Relaxed surfaces of TlPbHf4Ti2B10 (P3m1)

Miller indices refer to the conventional cell with roughly a = 3.1 Å, c = 25.3 Å. A slab's termination, or an adsorbate's site, needn't be the most stable one. Unless it was free, the lattice is the bulk crystal's, which may come from another functional.

A (0001) slab (10 B, 4 Hf, 1 Pb, 2 Ti and 1 Tl atoms), relaxed in r2SCAN with the first 14 atoms held:
18
Lattice="3.129 0 0 -1.5645 2.7098 0 0 0 36.961" pbc="T T F"
B 1.565 0.903 11.776
B 0 1.807 11.781
Hf 0 0 13.525
B 1.565 0.903 15.275
B 0 1.807 15.276
Ti 0 0 16.867
B 1.565 0.903 18.448
B 0 1.807 18.448
Ti 0 0 20.029
B 1.565 0.903 21.621
B 0 1.807 21.62
Hf 0 0 23.371
B 1.565 0.903 25.119
B 0 1.807 25.112
Tl 0 1.807 7.46
Hf 0 0 10.101
Hf 0 0 26.8
Pb 0 1.807 29.528

A (01-14) slab (50 B, 20 Hf, 5 Pb, 10 Ti and 5 Tl atoms), relaxed in r2SCAN with the first 36 atoms held:
90
Lattice="3.129 0 0 0 27.4267 0 0 0 28.3127" pbc="T T F"
Tl 0 2.907 11.845
B 0 11.477 12.091
B 1.565 18.378 12.072
Hf 0 20.342 12.21
Ti 1.565 13.296 12.292
B 1.565 22.298 12.352
Hf 0 6.006 12.478
B 0 15.106 12.497
B 1.565 7.911 12.642
Pb 0 27.364 13.123
B 0 22.661 13.179
B 1.565 15.462 13.327
Hf 1.565 24.562 13.345
B 0 8.263 13.474
Ti 0 17.272 13.531
Hf 1.565 10.227 13.612
B 1.565 19.091 13.732
B 0 12.192 13.75
Tl 1.565 3.978 14.334
B 1.565 12.548 14.581
B 0 19.449 14.561
Hf 1.565 21.413 14.7
Ti 0 14.367 14.781
B 0 23.369 14.841
Hf 1.565 7.077 14.968
B 1.565 16.177 14.986
B 0 8.982 15.131
Pb 1.565 1.008 15.612
B 1.565 23.732 15.668
B 0 16.533 15.816
Hf 0 25.633 15.834
B 1.565 9.334 15.963
Ti 1.565 18.343 16.02
Hf 0 11.298 16.102
B 1.565 13.263 16.24
B 0 20.162 16.221
Hf 0 4.062 7.403
B 1.565 5.732 7.756
B 0 13.194 7.895
B 1.565 13.411 8.341
B 0 6.184 8.426
Hf 1.565 8.152 8.653
Ti 0 15.298 8.698
Tl 1.565 1.716 8.89
B 0 9.988 8.887
B 1.565 16.92 8.923
B 0 17.377 9.546
B 1.565 10.387 9.592
Hf 1.565 19.297 9.729
Ti 0 12.221 9.871
B 0 21.119 9.938
Hf 1.565 4.894 9.993
B 1.565 14.079 10.044
B 0 6.858 10.127
Pb 1.565 26.079 10.157
B 1.565 21.579 10.601
Hf 0 23.43 10.841
B 0 14.426 10.869
B 1.565 7.202 10.962
Ti 1.565 16.233 11.112
Hf 0 9.148 11.173
B 0 18.053 11.245
B 1.565 11.106 11.283
Tl 0 5.086 16.96
B 1.565 20.526 17.034
B 0 13.598 17.069
Hf 0 22.486 17.15
Ti 1.565 15.436 17.2
B 0 17.232 17.443
B 1.565 24.436 17.362
Hf 0 8.222 17.533
B 1.565 10.082 17.717
B 0 24.805 18.191
B 1.565 17.587 18.255
Hf 1.565 26.741 18.332
Pb 0 2.197 18.442
B 0 10.541 18.383
Ti 0 19.407 18.393
Hf 1.565 12.375 18.574
B 0 14.304 18.771
B 1.565 21.212 18.753
B 1.565 14.768 19.41
B 0 21.647 19.425
Ti 0 16.38 19.543
Tl 1.565 6.139 19.685
Hf 1.565 23.503 19.675
B 0 25.482 19.906
B 1.565 25.959 20.575
Hf 0 0.225 20.954
Pb 1.565 3.088 21.283

A (10-14) slab (50 B, 20 Hf, 5 Pb, 10 Ti and 5 Tl atoms), relaxed in r2SCAN with the first 36 atoms held:
90
Lattice="3.129 0 0 0 27.4267 0 0 0 28.3127" pbc="T T F"
Pb 0 20.225 11.871
B 1.565 4.694 12.073
B 0 11.595 12.092
Hf 0 2.73 12.211
Ti 1.565 9.775 12.292
B 1.565 0.771 12.352
B 0 7.966 12.497
Hf 0 17.065 12.478
B 1.565 15.159 12.642
Tl 0 23.194 13.149
B 0 0.409 13.179
B 1.565 7.609 13.327
Hf 1.565 25.936 13.345
Ti 0 5.8 13.532
B 0 14.808 13.474
Hf 1.565 12.846 13.613
B 1.565 3.981 13.733
B 0 10.88 13.751
Pb 1.565 19.154 14.36
B 0 3.623 14.562
B 1.565 10.524 14.581
Hf 1.565 1.659 14.7
Ti 0 8.705 14.781
B 0 27.127 14.841
B 1.565 6.895 14.986
Hf 1.565 15.994 14.968
B 0 14.088 15.131
Tl 1.565 22.123 15.638
B 1.565 26.765 15.668
B 0 6.538 15.816
Hf 0 24.865 15.834
Ti 1.565 4.729 16.021
B 1.565 13.737 15.963
Hf 0 11.775 16.102
B 0 2.91 16.222
B 1.565 9.809 16.24
Hf 0 18.991 7.374
B 1.565 17.335 7.753
B 0 9.871 7.894
B 1.565 9.657 8.341
B 0 16.897 8.44
Ti 0 7.77 8.699
Hf 1.565 14.925 8.655
Pb 1.565 21.345 8.736
B 1.565 6.147 8.924
B 0 13.084 8.886
B 0 5.689 9.544
B 1.565 12.685 9.59
Hf 1.565 3.768 9.73
B 0 1.935 9.941
Ti 0 10.851 9.868
B 1.565 8.992 10.043
Hf 1.565 18.184 9.989
B 0 16.217 10.127
Tl 1.565 24.364 10.134
B 1.565 1.486 10.609
Hf 0 27.056 10.841
B 0 8.644 10.868
B 1.565 15.872 10.96
Ti 1.565 6.837 11.112
B 0 5.016 11.245
Hf 0 13.926 11.172
B 1.565 11.966 11.282
B 1.565 2.545 17.034
B 0 9.471 17.068
Pb 0 17.995 17.142
Hf 0 0.587 17.152
Ti 1.565 7.634 17.2
B 0 5.838 17.442
B 1.565 26.071 17.362
Hf 0 14.846 17.554
B 1.565 12.976 17.714
B 0 25.7 18.191
B 1.565 5.483 18.254
Tl 0 21.015 18.316
Hf 1.565 23.77 18.335
Ti 0 3.664 18.392
B 0 12.513 18.385
Hf 1.565 10.691 18.578
B 1.565 1.86 18.755
B 0 8.762 18.768
B 0 1.426 19.428
B 1.565 8.298 19.409
Ti 0 6.688 19.543
Hf 1.565 27 19.677
Pb 1.565 16.691 19.828
B 0 25.011 19.909
B 1.565 24.527 20.577
Hf 0 22.828 20.919
Tl 1.565 19.907 20.968

A (01-14) slab (50 B, 20 Hf, 5 Pb, 10 Ti and 5 Tl atoms), relaxed in r2SCAN with the first 30 atoms held:
90
Lattice="3.129 0 0 0 27.4267 0 0 0 27.3271" pbc="T T F"
B 1.565 8.979 11.529
B 0 15.878 11.511
Tl 0 0.765 12.113
B 1.565 16.236 12.34
B 0 9.335 12.359
Hf 0 18.201 12.478
Ti 1.565 11.155 12.56
B 1.565 20.157 12.62
Hf 0 3.864 12.747
B 0 12.964 12.765
B 1.565 5.769 12.91
B 0 20.52 13.447
Pb 0 25.222 13.391
B 1.565 13.321 13.595
Hf 1.565 22.42 13.613
B 0 6.121 13.742
Ti 0 15.13 13.799
Hf 1.565 8.085 13.88
B 0 10.05 14.018
B 1.565 16.949 14
Tl 1.565 1.836 14.602
B 1.565 10.406 14.849
B 0 17.307 14.83
Ti 0 12.226 15.049
Hf 1.565 19.271 14.968
B 0 21.227 15.109
Hf 1.565 4.935 15.236
B 1.565 14.035 15.254
B 0 6.84 15.399
Pb 1.565 26.293 15.88
Hf 0 1.963 7.627
Hf 0 16.041 7.587
B 1.565 17.819 7.73
Ti 1.565 9.224 7.812
Pb 0 22.721 7.795
B 1.565 3.639 7.993
B 0 10.855 7.979
B 0 18.276 8.375
B 1.565 11.278 8.637
Hf 1.565 20.121 8.601
B 0 4.067 8.683
Hf 1.565 5.976 8.928
Ti 0 13.019 8.957
B 1.565 14.813 9.05
B 0 7.953 9.056
Tl 1.565 27.071 9.106
B 1.565 8.289 9.889
B 0 15.183 9.855
Hf 1.565 17.088 10.033
B 0 19.04 10.117
Hf 1.565 2.763 10.229
Ti 0 10.099 10.157
B 1.565 11.925 10.332
B 0 4.697 10.404
Pb 1.565 24.067 10.478
B 1.565 19.422 10.934
B 0 12.276 11.133
Hf 0 21.325 11.052
B 1.565 5.06 11.226
Ti 1.565 14.075 11.32
Hf 0 7.02 11.39
B 1.565 21.622 15.937
B 0 14.38 16.037
Hf 0 23.53 16.063
B 1.565 7.193 16.228
Ti 1.565 16.191 16.203
Hf 0 9.151 16.322
B 1.565 11.082 16.513
B 0 18.012 16.471
B 0 11.435 17.342
B 1.565 18.341 17.311
Tl 0 2.87 17.352
Ti 1.565 13.267 17.449
Hf 0 20.388 17.497
B 1.565 22.354 17.627
B 0 15.044 17.704
Hf 0 6.07 17.752
B 1.565 7.924 17.936
B 0 22.812 18.317
B 1.565 15.429 18.384
B 0 8.357 18.604
Ti 0 17.069 18.616
Hf 1.565 24.528 18.616
Hf 1.565 10.144 18.836
Pb 0 27.332 18.792
B 0 12.175 19.04
B 1.565 18.971 19.049
B 1.565 12.436 19.477
B 0 19.138 19.502
Tl 1.565 4.434 20.001

A (10-14) slab (50 B, 20 Hf, 5 Pb, 10 Ti and 5 Tl atoms), relaxed in r2SCAN with the first 30 atoms held:
90
Lattice="3.129 0 0 0 27.4267 0 0 0 27.3267" pbc="T T F"
B 0 7.194 11.511
B 1.565 14.093 11.529
Pb 0 22.366 12.138
B 1.565 6.836 12.34
B 0 13.737 12.359
Hf 0 4.872 12.478
B 1.565 2.913 12.619
Ti 1.565 11.917 12.56
Hf 0 19.207 12.746
B 0 10.108 12.764
B 1.565 17.301 12.909
B 0 2.551 13.446
Tl 0 25.336 13.416
Hf 1.565 0.651 13.612
B 1.565 9.751 13.594
B 0 16.95 13.741
Ti 0 7.942 13.799
Hf 1.565 14.988 13.88
B 1.565 6.123 14
B 0 13.022 14.018
Pb 1.565 21.295 14.628
B 0 5.765 14.829
B 1.565 12.666 14.848
Hf 1.565 3.801 14.968
Ti 0 10.846 15.049
B 0 1.842 15.108
Hf 1.565 18.136 15.235
B 1.565 9.037 15.254
B 0 16.23 15.398
Tl 1.565 24.265 15.905
Hf 0 7.02 7.585
B 1.565 5.238 7.736
Hf 0 21.139 7.653
Ti 1.565 13.848 7.812
Tl 0 0.374 7.853
B 0 12.218 7.978
B 1.565 19.455 7.999
B 0 4.787 8.388
Hf 1.565 2.937 8.581
B 1.565 11.792 8.635
B 0 19.031 8.698
Hf 1.565 17.116 8.93
B 1.565 8.252 9.047
Ti 0 10.05 8.954
Pb 1.565 23.513 9.009
B 0 15.125 9.054
B 0 7.885 9.853
B 1.565 14.787 9.887
Hf 1.565 5.978 10.034
B 0 4.016 10.114
Ti 0 12.973 10.154
Hf 1.565 20.329 10.239
B 1.565 11.147 10.332
B 0 18.384 10.405
Tl 1.565 26.467 10.47
B 1.565 3.636 10.932
Hf 0 1.737 11.08
B 0 10.795 11.132
B 1.565 18.02 11.225
Ti 1.565 8.994 11.317
Hf 0 16.056 11.387
B 1.565 1.451 15.939
B 0 8.69 16.035
Hf 0 26.955 16.09
Ti 1.565 6.882 16.202
B 1.565 15.877 16.234
Hf 0 13.915 16.318
B 0 5.063 16.47
B 1.565 11.988 16.512
B 1.565 4.738 17.31
B 0 11.63 17.339
Ti 1.565 9.802 17.446
Hf 0 2.701 17.486
Pb 0 20.131 17.521
B 1.565 0.741 17.629
B 0 8.028 17.701
Hf 0 16.987 17.784
B 1.565 15.129 17.94
B 0 0.297 18.332
B 1.565 7.644 18.384
Ti 0 6.008 18.615
B 0 14.684 18.601
Tl 0 23.273 18.655
Hf 1.565 26.042 18.674
Hf 1.565 12.911 18.835
B 0 10.884 19.037
B 1.565 4.107 19.05
B 0 3.939 19.502
B 1.565 10.622 19.478
Pb 1.565 18.517 20.146

A (10-13) slab (40 B, 16 Hf, 4 Pb, 8 Ti and 4 Tl atoms), relaxed in r2SCAN with the first 32 atoms held:
72
Lattice="3.129 0 0 1.5645 26.4731 0 0 0 27.1497" pbc="T T F"
Ti 3.129 8.783 11.313
B 3.129 3.383 11.468
B 1.565 6.991 11.684
Hf 1.565 1.507 11.812
Hf 1.565 19.067 11.784
B 1.565 13.585 11.913
Tl 1.565 25.232 11.875
B 3.129 17.184 12.125
Ti 3.129 11.792 12.284
B 3.129 6.713 12.543
B 1.565 10.01 12.658
Hf 1.565 4.77 12.865
B 1.565 16.913 12.987
B 3.129 2.833 13.19
Hf 3.129 14.973 13.31
B 3.129 9.732 13.517
Pb 3.129 21.323 13.461
B 1.565 13.029 13.632
Ti 1.565 7.95 13.892
B 1.565 2.55 14.047
B 3.129 6.159 14.263
Hf 3.129 0.675 14.391
Hf 3.129 18.234 14.363
B 3.129 12.752 14.492
Tl 3.129 24.4 14.454
B 1.565 16.352 14.704
Ti 1.565 10.96 14.863
B 1.565 5.88 15.122
B 3.129 9.178 15.237
Hf 3.129 3.938 15.444
B 3.129 16.081 15.566
B 1.565 2.001 15.768
B 1.565 11.497 7.913
B 3.129 11.349 8.375
Ti 1.565 9.481 8.861
B 3.129 7.85 9.227
Hf 3.129 19.708 9.153
B 1.565 18.055 9.624
Ti 1.565 12.558 9.849
B 1.565 7.463 9.896
B 3.129 10.8 10.116
Hf 3.129 5.56 10.311
B 3.129 17.681 10.343
Pb 1.565 22.158 10.443
B 1.565 3.742 10.714
Hf 1.565 15.809 10.773
B 1.565 10.532 10.971
B 3.129 13.874 11.078
Hf 1.565 14.139 15.845
B 1.565 8.883 16.047
B 3.129 12.226 16.204
Pb 1.565 20.423 16.273
Ti 3.129 7.099 16.362
B 3.129 1.718 16.652
B 1.565 5.351 16.909
Hf 1.565 17.337 17.03
Hf 3.129 26.276 16.956
B 1.565 11.941 17.057
Tl 1.565 23.504 17.217
Ti 3.129 10.174 17.293
B 3.129 15.497 17.356
B 3.129 4.977 17.616
Hf 1.565 3.139 18.011
B 1.565 15.123 18.054
B 3.129 1.182 18.428
Hf 3.129 13.342 18.442
B 1.565 11.318 18.809
Pb 3.129 19.475 19.026
B 1.565 0.759 19.13
B 3.129 11.147 19.276
Hf 1.565 25.558 19.607
Tl 3.129 22.729 19.987

A (01-12) slab (40 B, 16 Hf, 4 Pb, 8 Ti and 4 Tl atoms), relaxed in r2SCAN with the first 27 atoms held:
72
Lattice="3.129 0 0 0 25.7703 0 0 0 25.93" pbc="T T F"
Hf 1.565 4.682 11.023
B 1.565 13.227 11.032
B 1.565 20.122 11.397
B 0 6.52 11.551
Ti 0 14.963 11.583
B 1.565 10.125 11.7
B 1.565 16.709 12.131
Ti 0 11.872 12.248
B 0 20.319 12.279
B 1.565 6.704 12.436
Tl 0 2.334 12.452
B 1.565 13.607 12.798
Hf 1.565 22.151 12.808
Hf 0 8.605 12.951
B 0 16.9 13.014
Pb 0 24.944 13.132
B 1.565 10.506 13.466
Hf 1.565 18.801 13.529
Hf 0 5.252 13.672
B 0 13.797 13.682
B 0 20.692 14.046
B 1.565 7.09 14.2
Ti 1.565 15.533 14.232
B 0 10.695 14.349
B 0 17.278 14.78
Ti 1.565 12.441 14.897
B 1.565 20.889 14.928
B 1.565 12.629 7.891
Hf 0 4.277 8.317
Hf 1.565 17.721 8.33
B 0 12.791 8.386
B 1.565 9.537 8.488
B 0 19.437 8.826
B 1.565 5.845 8.966
B 0 9.553 9.015
Ti 1.565 14.49 9.072
Tl 1.565 1.731 9.335
B 0 16.209 9.512
B 1.565 19.754 9.549
B 0 6.139 9.738
Ti 1.565 11.363 9.682
Pb 1.565 24.297 10.096
B 0 13.08 10.179
Hf 0 21.533 10.164
Hf 1.565 7.995 10.284
B 1.565 16.391 10.375
B 0 9.92 10.825
Hf 0 18.229 10.934
B 0 7.28 15.095
Tl 1.565 2.934 15.239
B 0 14.145 15.415
Hf 0 22.78 15.426
Hf 1.565 9.19 15.555
B 1.565 17.467 15.654
B 0 11.036 16.103
Pb 1.565 25.576 16.096
Hf 0 19.412 16.225
B 1.565 14.319 16.284
Hf 1.565 5.893 16.412
Ti 0 16.026 16.732
B 1.565 21.316 16.729
B 0 7.7 16.938
B 1.565 11.25 16.968
Ti 0 12.939 17.332
B 1.565 17.773 17.473
B 0 21.624 17.497
B 1.565 8.021 17.667
B 0 17.845 17.971
Tl 0 3.486 18.067
Hf 0 9.739 18.167
Hf 1.565 23.205 18.185
Pb 0 0.207 19.001

A (10-10) slab (40 B, 16 Hf, 4 Pb, 8 Ti and 4 Tl atoms), relaxed in r2SCAN with the first 30 atoms held:
72
Lattice="3.129 0 0 0 25.1939 0 0 0 25.8393" pbc="T T F"
Tl 0 1.61 11.113
B 0 5.892 11.113
B 0 9.386 11.113
B 0 12.558 11.113
B 0 15.731 11.113
B 0 19.223 11.113
Pb 0 23.571 11.113
B 1.565 5.886 12.016
B 1.565 9.385 12.016
B 1.565 12.558 12.016
B 1.565 15.732 12.016
B 1.565 19.229 12.016
Hf 0 4.206 12.92
Hf 0 7.636 12.92
Ti 0 10.977 12.92
Ti 0 14.139 12.92
Hf 0 17.482 12.92
Hf 0 20.909 12.92
Tl 1.565 1.61 13.823
B 1.565 5.892 13.823
B 1.565 9.386 13.823
B 1.565 12.558 13.823
B 1.565 15.731 13.823
B 1.565 19.223 13.823
Pb 1.565 23.571 13.823
B 0 5.886 14.726
B 0 9.385 14.726
B 0 12.558 14.726
B 0 15.732 14.726
B 0 19.229 14.726
Hf 0 4.379 7.491
Hf 0 20.788 7.516
Ti 0 11.006 7.761
Tl 1.565 1.651 7.938
Pb 1.565 23.498 7.917
B 1.565 5.75 8.47
B 1.565 9.582 8.518
B 1.565 19.392 8.477
B 1.565 12.446 8.554
B 1.565 15.643 8.746
B 0 5.883 9.286
B 0 9.387 9.303
B 0 12.545 9.347
B 0 15.709 9.263
B 0 19.27 9.29
Hf 1.565 4.141 10.221
Hf 1.565 7.639 10.165
Hf 1.565 17.53 10.183
Hf 1.565 20.989 10.242
Ti 1.565 10.971 10.343
Ti 1.565 14.097 10.288
Ti 1.565 14.167 15.549
Hf 1.565 7.649 15.551
Ti 1.565 10.962 15.587
Hf 1.565 17.454 15.585
Hf 1.565 4.254 15.733
Hf 1.565 20.871 15.715
B 0 12.523 16.517
B 0 15.74 16.502
B 0 5.946 16.594
B 0 9.396 16.551
B 0 19.198 16.619
Tl 0 1.592 16.725
Pb 0 23.532 16.771
B 1.565 12.645 17.305
B 1.565 6.103 17.391
B 1.565 9.292 17.356
B 1.565 15.718 17.39
B 1.565 19.049 17.406
Ti 0 14.076 18.077
Hf 0 7.704 18.244
Hf 0 17.456 18.24

A (01-13) slab (40 B, 16 Hf, 4 Pb, 8 Ti and 4 Tl atoms), relaxed in r2SCAN with the first 32 atoms held:
72
Lattice="3.129 0 0 -1.5645 26.4731 0 0 0 27.0914" pbc="T T F"
Ti 0 15.121 11.313
B 0 20.519 11.469
B 1.565 16.912 11.684
Hf 1.565 4.835 11.784
Hf 1.565 22.395 11.813
B 1.565 10.318 11.913
Pb 0 25.206 11.855
B 0 6.717 12.126
Ti 0 12.111 12.284
B 0 17.191 12.543
B 1.565 13.893 12.658
Hf 1.565 19.134 12.865
B 1.565 6.989 12.987
B 0 21.068 13.19
Hf 0 8.931 13.31
Tl 0 2.642 13.441
B 0 14.17 13.517
B 1.565 10.874 13.632
Ti 1.565 15.953 13.891
B 1.565 21.351 14.048
B 0 17.744 14.262
Hf 0 5.667 14.363
Hf 0 23.227 14.392
Pb 1.565 26.038 14.434
B 0 11.151 14.492
B 1.565 7.549 14.705
Ti 1.565 12.943 14.863
B 1.565 18.023 15.122
B 0 14.725 15.237
Hf 0 19.966 15.444
B 0 7.821 15.566
B 1.565 21.9 15.769
B 1.565 12.44 7.884
B 0 12.664 8.341
B 1.565 9.435 8.783
Ti 1.565 14.475 8.851
Hf 0 4.168 9.128
B 0 16.07 9.234
B 0 9.499 9.302
B 1.565 5.79 9.622
Ti 1.565 11.369 9.8
B 1.565 16.45 9.913
B 0 13.14 10.098
Hf 0 18.352 10.315
Tl 1.565 1.75 10.447
B 0 6.161 10.361
Hf 1.565 8.061 10.716
B 1.565 20.16 10.711
B 1.565 13.394 10.96
B 0 10.031 11.063
Hf 1.565 9.776 15.843
B 1.565 14.996 16.073
Tl 1.565 3.511 16.163
B 0 11.669 16.203
Ti 0 16.802 16.369
B 0 22.186 16.654
B 1.565 18.545 16.908
Hf 1.565 6.579 17.026
B 1.565 11.974 17.043
Hf 1.565 24.096 16.968
Ti 0 13.698 17.241
Pb 1.565 0.489 17.393
B 0 8.429 17.365
B 0 18.92 17.615
Hf 1.565 20.76 18.012
B 1.565 8.823 18.058
Hf 0 10.583 18.385
B 0 22.704 18.423
Tl 0 4.33 18.93
B 1.565 23.122 19.132
Hf 0 24.753 19.681
Pb 0 1.135 20.252

A (10-12) slab (40 B, 16 Hf, 4 Pb, 8 Ti and 4 Tl atoms), relaxed in r2SCAN with the first 33 atoms held:
72
Lattice="3.129 0 0 0 25.7703 0 0 0 27.8145" pbc="T T F"
Hf 0 6.325 11.547
B 1.565 11.327 11.699
Hf 1.565 19.872 11.689
B 1.565 4.43 12.064
Ti 0 9.592 12.25
B 0 18.033 12.218
B 1.565 14.43 12.367
B 1.565 7.846 12.798
B 0 4.235 12.945
Ti 0 12.683 12.915
B 1.565 17.849 13.102
Pb 0 22.284 13.132
Hf 1.565 2.403 13.475
B 1.565 10.948 13.466
Hf 0 15.951 13.618
B 0 7.655 13.681
Tl 0 25.445 13.812
B 1.565 14.049 14.133
Hf 1.565 5.755 14.196
B 0 10.757 14.349
Hf 0 19.302 14.339
B 0 3.86 14.713
Ti 1.565 9.022 14.899
B 1.565 17.463 14.867
B 0 13.86 15.016
B 0 7.277 15.448
B 1.565 3.665 15.595
Ti 1.565 12.114 15.564
B 0 17.279 15.752
Pb 1.565 21.714 15.782
Hf 0 1.833 16.124
B 0 10.378 16.115
Hf 1.565 15.381 16.267
B 1.565 8.913 7.841
B 0 8.721 8.317
B 1.565 12.023 8.575
Hf 1.565 6.787 8.914
Hf 0 20.255 9.01
B 0 11.969 9.088
B 0 5.061 9.488
B 1.565 18.649 9.641
Ti 1.565 10.128 9.682
Pb 1.565 22.815 9.955
B 0 8.355 10.134
B 1.565 4.76 10.222
Ti 1.565 13.249 10.411
B 0 18.351 10.394
Tl 1.565 0.254 10.642
Hf 0 2.994 10.83
B 0 11.527 10.853
B 1.565 8.177 11.02
Hf 1.565 16.534 11.009
B 0 14.641 11.518
B 1.565 7.088 16.32
Tl 1.565 24.867 16.637
Hf 0 5.161 16.819
B 0 13.509 16.781
B 1.565 10.165 16.957
Hf 1.565 18.697 17.066
Ti 0 8.491 17.336
B 1.565 3.334 17.449
B 0 16.897 17.606
B 1.565 13.315 17.657
Ti 0 11.584 18.071
B 0 2.996 18.19
B 1.565 16.599 18.344
Pb 0 21.113 18.668
Hf 1.565 1.368 18.832
Hf 0 14.854 18.905
B 1.565 12.867 19.46
Tl 0 24.373 19.454
B 0 12.742 19.945

A (10-12) slab (60 B, 24 Hf, 6 Pb, 12 Ti and 6 Tl atoms), relaxed in r2SCAN with the first 33 atoms held:
108
Lattice="3.129 0 0 0 25.7703 0 0 0 33.1129" pbc="T T F"
Hf 1.565 5.755 14.196
B 0 10.757 14.349
Hf 0 19.302 14.339
B 0 3.86 14.713
Ti 1.565 9.022 14.899
B 1.565 17.463 14.867
B 0 13.86 15.016
B 0 7.277 15.448
B 1.565 3.665 15.595
Ti 1.565 12.114 15.564
B 0 17.279 15.752
Pb 1.565 21.714 15.782
Hf 0 1.833 16.124
B 0 10.378 16.115
B 1.565 7.086 16.331
Hf 1.565 15.381 16.267
Tl 1.565 24.875 16.462
Hf 0 5.185 16.846
B 0 13.479 16.782
B 1.565 10.187 16.998
Hf 1.565 18.732 16.988
B 1.565 3.29 17.362
Ti 0 8.452 17.548
B 0 16.893 17.516
B 1.565 13.29 17.665
B 1.565 6.707 18.097
B 0 3.095 18.244
Ti 0 11.544 18.213
B 1.565 16.709 18.401
Pb 0 21.145 18.431
Hf 1.565 1.263 18.774
B 1.565 9.808 18.764
Hf 0 14.811 18.916
B 1.565 8.931 7.893
B 0 8.726 8.363
B 1.565 12.009 8.637
Hf 1.565 6.794 8.955
Hf 0 20.272 9.011
B 0 11.959 9.153
B 0 5.066 9.508
B 1.565 18.652 9.632
Pb 1.565 22.909 9.647
Ti 1.565 10.122 9.75
B 1.565 4.761 10.244
B 0 8.34 10.173
Tl 1.565 0.304 10.293
B 0 18.359 10.384
Ti 1.565 13.245 10.473
Hf 0 2.981 10.802
B 0 11.521 10.915
Hf 1.565 16.536 11.008
B 1.565 8.161 11.057
B 0 14.65 11.547
Hf 0 6.3 11.601
Hf 1.565 19.925 11.667
B 1.565 11.327 11.776
B 1.565 4.407 12.065
B 0 18.051 12.205
Ti 0 9.56 12.292
B 1.565 14.467 12.411
Pb 0 22.42 12.709
B 1.565 7.826 12.822
B 0 4.21 12.936
Ti 0 12.71 12.972
B 1.565 17.852 13.08
Tl 0 25.5 13.378
Hf 1.565 2.37 13.455
B 1.565 10.944 13.504
Hf 0 15.966 13.63
B 0 7.642 13.698
B 1.565 14.065 14.165
B 0 6.496 18.949
Tl 0 24.253 19.21
B 1.565 12.918 19.409
Hf 1.565 4.596 19.503
B 0 9.62 19.595
Hf 0 18.178 19.69
B 0 2.712 20.04
Ti 1.565 7.858 20.141
B 1.565 16.338 20.211
B 0 12.725 20.28
B 0 6.102 20.716
Ti 1.565 10.982 20.807
B 1.565 2.496 20.918
B 0 16.144 21.089
B 0 9.231 21.33
Pb 1.565 20.543 21.408
Hf 0 0.653 21.451
Hf 1.565 14.226 21.521
B 1.565 5.943 21.601
B 0 12.356 22.039
Tl 1.565 23.71 22.006
Hf 0 4.009 22.129
B 1.565 9.021 22.184
Hf 1.565 17.525 22.441
Ti 0 7.356 22.582
B 1.565 2.178 22.77
B 1.565 12.153 22.911
B 0 15.71 22.907
Ti 0 10.423 23.305
B 0 1.841 23.514
B 1.565 15.401 23.638
Hf 1.565 0.217 24.165
Hf 0 13.658 24.177
Pb 0 19.816 24.263
B 1.565 11.678 24.713
Tl 0 23.164 24.816
B 0 11.539 25.196

A (01-13) slab (40 B, 16 Hf, 4 Pb, 8 Ti and 4 Tl atoms), relaxed in r2SCAN with the first 29 atoms held:
72
Lattice="3.129 0 0 -1.5645 26.4731 0 0 0 25.2007" pbc="T T F"
Hf 1.565 8.099 10.731
Tl 1.565 1.81 10.862
B 1.565 13.338 10.939
B 0 10.042 11.053
Ti 0 15.121 11.313
B 0 20.519 11.469
B 1.565 16.912 11.684
Hf 1.565 4.835 11.784
Hf 1.565 22.395 11.813
B 1.565 10.318 11.913
Pb 0 25.206 11.855
B 0 6.717 12.126
Ti 0 12.111 12.284
B 0 17.191 12.543
B 1.565 13.893 12.658
Hf 1.565 19.134 12.865
B 1.565 6.989 12.987
B 0 21.068 13.19
Hf 0 8.931 13.31
Tl 0 2.642 13.441
B 0 14.17 13.517
B 1.565 10.874 13.632
Ti 1.565 15.953 13.891
B 1.565 21.351 14.048
B 0 17.744 14.262
Hf 0 5.667 14.363
Hf 0 23.227 14.392
Pb 1.565 26.038 14.434
B 0 11.151 14.492
Hf 1.565 17.508 7.795
B 1.565 5.446 7.895
B 1.565 12.401 7.873
Tl 0 0.761 8.065
Hf 0 7.273 8.132
B 0 19.263 8.12
B 0 12.568 8.356
B 1.565 9.141 8.556
B 1.565 19.657 8.8
Pb 1.565 24.131 8.824
Ti 1.565 14.375 8.869
Hf 0 4.106 8.999
B 0 16.13 9.13
Hf 0 21.477 9.23
B 0 9.46 9.283
B 1.565 5.942 9.569
Ti 1.565 11.253 9.748
B 1.565 16.411 9.968
B 0 13.064 10.105
Hf 0 18.293 10.339
B 0 6.173 10.41
B 1.565 20.225 10.62
B 1.565 7.55 14.684
Ti 1.565 12.929 14.774
B 1.565 18.018 15.114
B 0 14.673 15.194
B 0 7.851 15.505
Hf 0 19.999 15.492
B 1.565 21.932 15.826
Hf 1.565 9.761 15.956
B 1.565 14.938 16.03
B 0 11.691 16.231
Tl 1.565 3.509 16.27
Ti 0 16.681 16.319
B 0 22.319 16.563
B 1.565 12.1 16.915
B 1.565 18.49 16.896
Hf 1.565 6.7 16.99
Hf 1.565 23.998 17.011
B 0 8.338 17.17
Ti 0 13.651 17.215
Pb 1.565 0.35 17.351
B 0 18.607 17.383
